Relaxed crystal structures

CaSc2Se3 (Immm), relaxed in PBEsol:
{"group": "Immm", "cell": {"a": 3.891, "b": 11.737, "c": 5.55}, "sites": [["Ca", "2a", 0, 0, 0], ["Sc", "4g", 0, 0.3395, 0], ["Se", "2c", 0.5, 0.5, 0], ["Se", "4h", 0, 0.3233, 0.5]]}
